Relaxed surfaces of Nb2CuSi2 (C2/m)

Miller indices refer to the conventional cell with roughly a = 9.6 Å, b = 3.6 Å, c = 9.4 Å, beta = 118.0°. A slab's termination, or an adsorbate's site, needn't be the most stable one. Unless it was free, the lattice is the bulk crystal's, which may come from another functional.

A (31-1) slab (10 Cu, 20 Nb and 20 Si atoms), relaxed in r2SCAN:
50
Lattice="7.341 0 0 1.7883 8.1719 0 0 0 25.8212" pbc="T T F"
Si 5.032 4.653 7.517
Cu 7.255 5.196 7.461
Si 5.466 0.918 7.624
Si 1.256 3.376 7.99
Nb 2.732 5.596 7.959
Nb 0.894 0.72 8.342
Nb 5.396 7.231 8.336
Cu 6.387 2.877 8.449
Si 8.117 7.126 8.414
Nb 3.592 2.495 8.525
Cu 4.602 5.03 9.818
Si 2.743 0.634 10.132
Si 2.421 4.275 10.098
Nb 7.35 5.278 10.167
Nb 5.54 0.515 10.449
Nb 2.642 6.978 10.546
Nb 0.806 2.24 10.731
Si 5.688 3.175 10.682
Si 5.464 6.861 10.995
Cu 3.585 2.499 11.21
Cu 1.846 4.799 12.248
Si 7.316 0.414 12.451
Si 7.048 4.082 12.492
Nb 4.579 5.012 12.613
Nb 2.768 0.296 12.862
Nb 7.25 6.765 12.959
Nb 5.438 2.048 13.208
Si 2.97 2.978 13.329
Si 2.701 6.646 13.37
Cu 0.831 2.261 13.573
Cu 6.433 4.561 14.611
Si 4.553 0.199 14.826
Si 4.33 3.885 15.139
Nb 1.87 4.82 15.091
Nb 0.035 0.082 15.275
Nb 4.478 6.545 15.372
Nb 2.668 1.782 15.654
Si 7.596 2.785 15.723
Si 7.275 6.426 15.689
Cu 5.416 2.03 16.003
Nb 6.425 4.565 17.296
Cu 3.63 4.183 17.372
Si 3.69 8.107 17.408
Nb 1.783 6.34 17.479
Nb 6.41 8.001 17.485
Si 1.42 3.684 17.832
Nb 7.286 1.464 17.862
Si 4.552 6.142 18.197
Si 4.985 2.407 18.304
Cu 2.762 1.865 18.36

A (112) slab (10 Cu, 20 Nb and 20 Si atoms), relaxed in r2SCAN:
50
Lattice="5.1854 0 0 -1.3517 11.6743 0 0 0 25.6545" pbc="T T F"
Si 1.58 2.126 7.349
Si 2.683 7.006 7.515
Cu -0.031 0.464 7.652
Nb 2.649 4.509 7.979
Cu 0.054 3.786 8.118
Nb 3.92 9.284 8.101
Si 1.288 8.787 8.204
Si 3.67 2.136 8.42
Nb -0.04 6.501 8.396
Nb 1.172 11.377 8.435
Si -1.139 11.304 9.751
Si 1.182 4.658 9.997
Nb 1.358 2.096 10.129
Nb 2.543 6.934 10.247
Cu 2.389 9.758 10.226
Cu 3.949 1.315 10.597
Nb 3.736 4.065 10.615
Nb -0.164 8.964 10.688
Si -0.124 6.338 10.947
Si 0.933 11.473 11.04
Si 2.782 8.78 12.202
Si -0.025 2.223 12.376
Nb -1.307 11.299 12.496
Nb 1.256 4.517 12.597
Cu 1.09 7.337 12.642
Cu 1.298 10.44 13.013
Nb 2.483 1.586 13.057
Nb 3.695 6.477 13.158
Si 3.765 3.879 13.279
Si -0.395 8.996 13.453
Si 1.455 6.304 14.614
Si 2.512 11.439 14.708
Nb 0.003 2.038 15.04
Nb 2.552 8.813 14.966
Cu -0.209 4.788 15.057
Cu -0.001 8.019 15.429
Nb -0.155 10.843 15.408
Nb 2.382 4.006 15.525
Si 2.558 1.444 15.658
Si 3.527 6.473 15.903
Si 0.07 3.966 17.235
Nb 1.216 6.4 17.22
Nb 2.428 11.275 17.258
Cu 3.685 2.316 17.536
Si 1.1 8.99 17.45
Nb 3.654 8.493 17.553
Nb 1.09 1.593 17.676
Cu 3.771 5.638 18.002
Si -0.296 10.771 18.14
Si 2.16 3.976 18.305

A (20-1) slab (6 Cu, 12 Nb and 12 Si atoms), relaxed in r2SCAN:
30
Lattice="3.6744 0 0 1.8372 8.1611 0 0 0 28.5723" pbc="T T F"
Cu 1.837 5.256 7.381
Si 3.674 0.323 7.897
Si 3.674 4.093 8.161
Nb 1.837 2.038 8.646
Nb 3.674 6.844 8.583
Nb 1.837 4.938 10.102
Si 3.674 2.914 10.308
Nb 3.675 0.179 10.58
Si 3.674 6.53 11.15
Cu 1.837 2.174 11.463
Cu 3.674 4.472 12.164
Si 1.837 0.148 12.668
Nb 1.837 6.484 13.233
Si 1.837 3.764 13.252
Nb 3.675 1.754 13.575
Nb 3.674 4.567 14.997
Si 1.837 2.558 15.32
Nb 3.674 7.999 15.339
Si 1.837 6.174 15.904
Cu 3.674 1.85 16.408
Cu 1.837 4.148 17.109
Si 1.837 7.953 17.423
Nb 3.674 6.142 17.992
Si 3.674 3.407 18.264
Nb 1.837 1.383 18.471
Nb 1.838 4.283 19.926
Nb 1.837 7.639 19.989
Si 3.674 2.228 20.411
Si 3.674 5.999 20.675
Cu 1.837 1.065 21.191

A (001) slab (4 Cu, 8 Nb and 8 Si atoms), relaxed in r2SCAN:
20
Lattice="3.6744 0 0 1.8372 4.849 0 0 0 29.9912" pbc="T T F"
Si 3.674 3.789 7.452
Cu 3.674 0.045 8.089
Nb 1.837 2.123 8.341
Si 3.674 1.345 9.969
Nb 3.674 4 10.145
Nb 1.837 2.041 11.749
Si 1.837 4.751 11.838
Nb 3.674 3.967 13.54
Cu 3.674 1.187 13.762
Si 1.837 2.281 14.458
Si 1.837 4.425 15.533
Cu 1.837 0.67 16.229
Nb 3.674 2.739 16.451
Si 1.837 1.955 18.154
Nb 1.837 4.665 18.242
Nb 3.674 2.706 19.846
Si 1.837 0.513 20.022
Nb 1.837 4.584 21.651
Cu 1.837 1.812 21.902
Si 3.674 2.918 22.539

A (11-3) slab (10 Cu, 20 Nb and 20 Si atoms), relaxed in r2SCAN:
50
Lattice="5.1854 0 0 2.5097 11.9928 0 0 0 25.6506" pbc="T T F"
Cu 5.268 3.282 7.495
Si 3.902 10.445 7.766
Si 2.304 6.514 7.899
Si 5.385 5.442 8.04
Nb 1.382 0.999 8.146
Si 3.87 1.658 8.12
Nb 2.494 3.909 8.341
Nb 5.169 8.073 8.262
Cu 2.598 8.683 8.638
Nb 6.355 11.106 8.596
Cu 3.809 5.862 9.71
Si 5.123 0.876 10.192
Nb 5.273 3.518 10.217
Si 6.195 9.131 10.332
Nb 3.902 10.598 10.446
Nb 6.356 6.419 10.525
Si 4.078 7.913 10.598
Nb 2.561 1.568 10.704
Si 2.582 4.233 10.835
Cu 6.523 11.146 11.315
Cu 2.434 8.36 12.071
Si 3.965 3.371 12.506
Nb 3.912 5.996 12.563
Si 4.827 11.697 12.67
Nb 5.308 1.147 12.786
Nb 5.04 8.949 12.865
Si 2.846 10.392 12.981
Nb 1.251 4.1 13.088
Si 6.384 6.725 13.145
Cu 2.729 1.736 13.58
Cu 6.336 10.943 14.335
Si 2.581 5.863 14.816
Nb 2.602 8.528 14.946
Si 1.086 2.183 15.052
Nb 3.993 3.677 15.125
Nb 3.771 11.491 15.205
Si 4.153 0.965 15.319
Nb 5.076 6.578 15.434
Si 5.226 9.22 15.458
Cu 1.354 4.234 15.941
Cu 2.565 1.413 17.013
Nb 6.504 10.983 17.054
Nb 2.669 6.187 17.31
Nb 5.179 2.023 17.389
Si 6.478 8.438 17.531
Nb 3.781 9.097 17.505
Si 4.964 4.654 17.61
Si 2.86 3.582 17.751
Si 3.771 11.644 17.884
Cu 5.08 6.814 18.155

A (31-3) slab (10 Cu, 20 Nb and 20 Si atoms), relaxed in r2SCAN:
50
Lattice="7.341 0 0 3.6119 9.1146 0 0 0 24.6239" pbc="T T F"
Si 8.43 3.635 7.359
Cu 4.7 5.777 7.663
Nb 10.196 7.915 7.744
Si 5.468 8.11 7.709
Si 5.529 1.147 7.997
Cu 6.265 3.322 7.962
Nb 3.501 2.889 8.12
Si 2.485 5.338 8.096
Nb 7.32 6.149 8.108
Nb 0.949 1.29 8.729
Nb 7.276 8.957 9.508
Si 5.627 4.798 9.562
Si 6.374 0.02 9.989
Cu 9.223 6.797 9.962
Nb 8.122 3.996 10.109
Nb 4.565 7.324 10.142
Cu 3.515 4.431 10.287
Si 2.729 2.234 10.391
Si 7.073 6.465 10.622
Nb 5.513 2.368 10.719
Nb 0.875 0.948 11.717
Si 2.915 5.915 11.842
Si 3.713 1.078 12.147
Cu 6.45 8.051 12.101
Nb 5.41 5.104 12.267
Nb 9.19 8.383 12.357
Si 7.275 3.295 12.477
Cu 8.15 5.437 12.523
Si 4.344 7.572 12.782
Nb 2.772 3.425 12.907
Nb 5.475 2.005 13.905
Si 7.527 7.023 14.002
Si 0.918 2.139 14.233
Cu 3.744 9.056 14.337
Nb 2.867 0.377 14.515
Nb 2.694 6.164 14.482
Si 4.615 4.353 14.635
Cu 5.377 6.691 14.662
Nb 7.324 4.531 15.116
Si 8.974 8.69 15.062
Nb 2.698 3.083 15.895
Nb 7.488 1.484 16.503
Nb 7.28 7.338 16.516
Si 4.774 8.149 16.528
Si 5.459 3.226 16.627
Cu 4.723 1.051 16.662
Si 9.132 5.378 16.915
Nb 4.404 5.572 16.88
Cu 9.9 7.711 16.961
Si 2.558 0.738 17.265

A (111) slab (8 Cu, 16 Nb and 16 Si atoms), relaxed in r2SCAN with the first 15 atoms held:
40
Lattice="5.1854 0 0 2.5318 9.5169 0 0 0 26.1001" pbc="T T F"
Si 2.261 1.452 11.099
Nb 6.448 6.391 11.354
Nb 3.712 8.464 11.399
Si 5.147 4.145 11.713
Si 3.778 5.981 12.22
Nb 5.213 1.662 12.534
Nb 2.477 3.735 12.58
Si 6.664 8.673 12.834
Cu 2.625 0.97 13.266
Cu 4.998 7.374 13.605
Si 3.49 9.188 14.037
Nb 5.146 4.609 14.292
Nb 2.411 6.682 14.337
Si 3.845 2.363 14.651
Si 2.476 4.199 15.158
Cu 5.223 4.239 7.612
Cu 4.99 1.664 7.768
Si 3.229 3.219 7.948
Nb 2.483 0.735 8.626
Si 6.573 5.862 8.666
Nb 2.607 8.175 8.758
Si 5.152 7.709 8.987
Nb 1.374 3.475 9.706
Nb 3.815 5.495 9.663
Si 5.402 1.002 9.856
Cu 3.943 2.796 10.238
Cu 6.268 9.146 10.696
Nb 1.155 1.95 15.463
Nb 6.417 9.428 15.513
Si 5.537 6.905 15.802
Cu 3.762 8.495 16.18
Cu 3.728 5.666 16.454
Nb 3.762 2.893 17.214
Nb 6.342 4.931 17.323
Si 2.462 0.601 17.81
Nb 5.005 0.195 18.043
Si 1.061 2.472 18.088
Si 2.559 7.1 18.149
Nb 5.166 7.56 18.208
Si 3.974 5.159 18.668

A (31-2) slab (10 Cu, 20 Nb and 20 Si atoms), relaxed in r2SCAN:
50
Lattice="7.341 0 0 -0.9704 8.3089 0 0 0 25.7352" pbc="T T F"
Si 5.627 4.241 7.283
Si 2.661 1.647 7.418
Cu 3.461 3.764 7.742
Nb 0.656 3.277 7.837
Cu 1.918 6.052 8.109
Nb 5.504 1.658 8.156
Si -0.294 5.707 8.37
Nb 0.844 0.065 8.602
Nb 4.579 6.491 8.604
Si 2.636 8.247 8.667
Si 2.9 4.716 9.714
Si -0.01 2.091 9.938
Nb 5.369 3.78 10.02
Nb 2.758 2.05 10.24
Cu 0.774 4.241 10.303
Cu 6.511 6.568 10.565
Nb 5.455 0.427 10.764
Nb 1.887 6.986 10.898
Si 4.36 6.041 11.145
Si 0.913 0.399 11.238
Si 4.551 2.506 12.152
Si 0.156 5.196 12.21
Nb 2.667 4.314 12.401
Nb 0.005 2.507 12.589
Cu 5.39 4.58 12.731
Cu 3.693 7.161 13.005
Nb 2.707 0.925 13.146
Nb 6.415 7.427 13.334
Si 1.585 6.545 13.525
Si 5.502 0.926 13.583
Si 1.799 3.033 14.497
Si 4.723 5.699 14.591
Nb -0.145 4.755 14.837
Nb 4.598 3.005 14.971
Cu 2.572 5.173 15.17
Cu 0.967 7.499 15.432
Nb -0.046 1.381 15.495
Nb 3.713 7.961 15.715
Si 2.722 1.341 15.797
Si 6.183 7.025 16.021
Nb 1.868 3.367 17.133
Si 6.447 3.494 17.069
Nb 4.504 5.25 17.131
Si 2.036 6.033 17.365
Nb 4.549 1.774 17.579
Cu -0.177 5.688 17.626
Nb 2.056 0.155 17.898
Cu 5.622 7.977 17.993
Si 0.051 1.785 18.317
Si 3.456 7.5 18.452

A (11-2) slab (16 Cu, 32 Nb and 32 Si atoms), relaxed in r2SCAN:
80
Lattice="9.8479 0 0 1.4467 10.2694 0 0 0 26.299" pbc="T T F"
Si 4.37 8.118 7.397
Si 5.448 5.984 7.469
Nb 7.067 8.101 8.004
Nb 6.446 3.123 8.056
Si 9.006 3.957 8.113
Si 9.654 9.167 8.067
Cu 6.334 0.394 8.587
Cu 7.37 5.525 8.631
Cu 4.08 4.58 8.72
Cu 4.984 9.937 8.656
Nb 2.291 8.758 8.922
Nb 9.013 1.452 9.019
Nb 1.522 3.609 9.081
Nb 9.82 6.678 9.069
Si 1.785 1.049 9.242
Si 2.503 6.171 9.309
Nb 4.13 2.156 9.888
Nb 4.841 7.284 9.922
Si 5.812 4.255 10.216
Si 6.529 9.38 10.205
Si 6.768 1.96 10.283
Si 7.51 7.121 10.323
Nb 8.503 4.009 10.748
Nb 9.235 9.143 10.72
Si 1.074 5.15 11.026
Si 1.798 10.25 10.963
Nb 3.568 4.693 11.645
Nb 4.275 9.827 11.626
Cu 8.46 1.38 11.684
Nb 1.253 2.472 11.663
Cu 9.177 6.515 11.725
Nb 1.987 7.625 11.698
Cu 5.419 0.68 11.798
Cu 6.168 5.807 11.802
Si 3.767 2.178 12.446
Si 4.499 7.3 12.463
Nb 6.176 3.183 12.704
Nb 6.894 8.333 12.693
Si 7.125 0.068 13.129
Si 7.858 5.161 13.141
Si 8.892 3.007 13.17
Si 9.606 8.183 13.158
Nb 0.722 5.011 13.606
Nb 1.44 10.161 13.595
Si 3.117 6.044 13.836
Si 2.403 0.897 13.853
Cu 0.751 2.395 14.501
Cu 1.448 7.537 14.497
Nb 4.917 0.603 14.636
Cu 7.557 1.695 14.615
Nb 5.629 5.72 14.601
Cu 8.287 6.83 14.574
Nb 3.342 3.518 14.673
Nb 4.048 8.651 14.654
Si 5.818 3.094 15.336
Si 6.542 8.194 15.273
Nb 8.229 4.201 15.579
Nb 8.961 9.335 15.551
Si 9.249 1.115 16.016
Si 9.954 6.223 15.976
Si 1.087 3.964 16.094
Si 1.805 9.09 16.083
Nb 2.039 0.919 16.411
Nb 2.775 6.06 16.377
Si 5.113 7.173 16.99
Si 4.385 2.026 17.057
Nb 7.644 6.666 17.23
Nb 6.094 9.735 17.218
Nb 7.005 1.623 17.28
Nb 5.325 4.586 17.377
Cu 2.632 3.408 17.643
Cu 3.536 8.764 17.579
Cu 9.683 2.681 17.712
Cu 10.094 7.819 17.668
Si 7.81 4.177 18.232
Si 8.458 9.388 18.186
Nb 11.018 10.221 18.243
Nb 10.397 5.243 18.295
Si 2.169 7.361 18.83
Si 3.246 5.226 18.902

A (311) slab (12 Cu, 24 Nb and 24 Si atoms), relaxed in r2SCAN:
60
Lattice="7.341 0 0 -0.0352 9.8799 0 0 0 25.6628" pbc="T T F"
Si 0.564 5.008 7.599
Nb 6.446 2.812 7.662
Cu 1.814 2.972 7.689
Si 4.015 3.68 7.735
Si 6.552 8.052 7.693
Si 5.625 0.336 7.762
Cu 2.775 5.689 7.814
Nb 3.902 8.285 7.778
Nb 0.898 0.125 8.403
Nb 5.513 5.79 8.406
Nb 3.564 1.426 9.258
Nb 0.852 7.026 9.477
Si 1.055 2.304 9.746
Cu 6.289 1.376 9.848
Si 5.274 3.543 9.818
Cu 0.067 4.419 9.844
Si 3.588 6.71 9.81
Si 2.671 8.871 9.907
Nb 5.461 8.571 10.168
Nb 2.803 4.322 10.291
Nb 0.841 0.06 11.354
Nb 5.406 5.672 11.488
Si 2.497 2.16 11.74
Cu 3.561 0.032 11.786
Si 0.9 5.378 11.762
Si 5.669 0.807 11.89
Cu 4.623 2.956 11.902
Si 7.254 7.508 11.871
Nb 2.729 7.219 12.22
Nb 0.021 2.96 12.262
Nb 2.671 4.282 13.443
Nb 5.379 8.541 13.401
Si 7.108 0.815 13.772
Si 5.487 3.994 13.792
Cu 0.777 8.546 13.761
Cu 1.875 1.59 13.876
Si 4.5 6.123 13.901
Si 2.904 9.341 13.923
Nb -0.005 5.829 14.175
Nb 4.594 1.561 14.309
Nb 2.597 7.18 15.372
Nb 7.28 2.93 15.494
Cu 6.488 0.246 15.814
Si 2.73 2.63 15.756
Cu 5.333 7.083 15.819
Si 0.127 7.959 15.845
Si 1.812 4.791 15.853
Si 4.346 9.198 15.917
Nb 4.549 4.476 16.186
Nb 1.872 0.195 16.405
Nb 4.537 1.497 17.26
Nb 7.229 5.711 17.256
Cu 2.626 5.812 17.848
Si 7.152 1.286 17.901
Nb 1.499 3.216 17.885
Si 1.386 7.821 17.928
Si 6.189 3.45 17.97
Cu 3.587 8.529 17.974
Nb 6.295 8.69 18
Si 4.836 6.493 18.064

A (31-4) slab (12 Cu, 24 Nb and 24 Si atoms), relaxed in r2SCAN:
60
Lattice="7.341 0 0 0.8532 10.4352 0 0 0 26.0239" pbc="T T F"
Si 1.056 6.351 7.392
Cu 7.486 3.904 7.787
Si 3.885 1.929 7.858
Nb 7.383 8.641 8.029
Nb 2.711 4.501 8.127
Si 5.256 3.756 8.245
Cu 1.721 1.813 8.503
Nb 6.275 1.293 8.713
Si 1.902 10.121 8.947
Nb 2.612 7.606 9.132
Si 5.327 7.838 9.195
Cu 4.672 5.611 9.587
Nb 4.6 10.311 9.644
Nb 7.388 6.078 9.835
Si 1.089 3.523 9.858
Nb 3.581 2.84 10.501
Cu 6.287 3.276 10.527
Si 2.542 5.369 10.529
Nb 7.306 9.09 10.761
Si 5.497 1.154 11.103
Si 2.689 9.34 11.152
Nb 0.938 1.34 11.393
Si 5.607 5.041 11.719
Cu 1.841 7.168 11.73
Nb 4.569 7.581 11.735
Si 7.031 6.871 12.294
Nb 0.77 4.33 12.372
Cu 3.543 4.737 12.571
Nb 3.632 0.196 12.687
Si 2.675 2.63 12.951
Si 6.49 0.409 13.073
Nb 5.533 2.843 13.337
Cu 6.474 8.737 13.453
Si 2.987 6.603 13.73
Nb 1.906 9.144 13.651
Nb 5.449 5.893 14.289
Cu 0.836 6.306 14.294
Si 4.411 8.433 14.305
Nb 0.886 1.699 14.631
Si 3.668 1.884 14.921
Si 7.328 4.134 14.872
Nb 2.712 4.384 15.263
Nb 5.584 0.199 15.523
Si 7.476 8.105 15.495
Cu 3.731 10.198 15.497
Nb 2.629 7.396 16.189
Si 1.588 9.951 16.166
Nb 5.418 3.163 16.38
Cu 5.345 7.863 16.437
Si 4.691 5.636 16.829
Nb 7.406 5.868 16.892
Si 0.775 3.353 17.077
Nb 2.889 1.746 17.311
Cu 0.103 1.226 17.521
Si 4.761 9.718 17.778
Nb 7.306 8.973 17.897
Nb 2.635 4.833 17.995
Si 5.28 1.11 18.166
Cu 2.531 9.57 18.237
Si 1.621 7.123 18.632
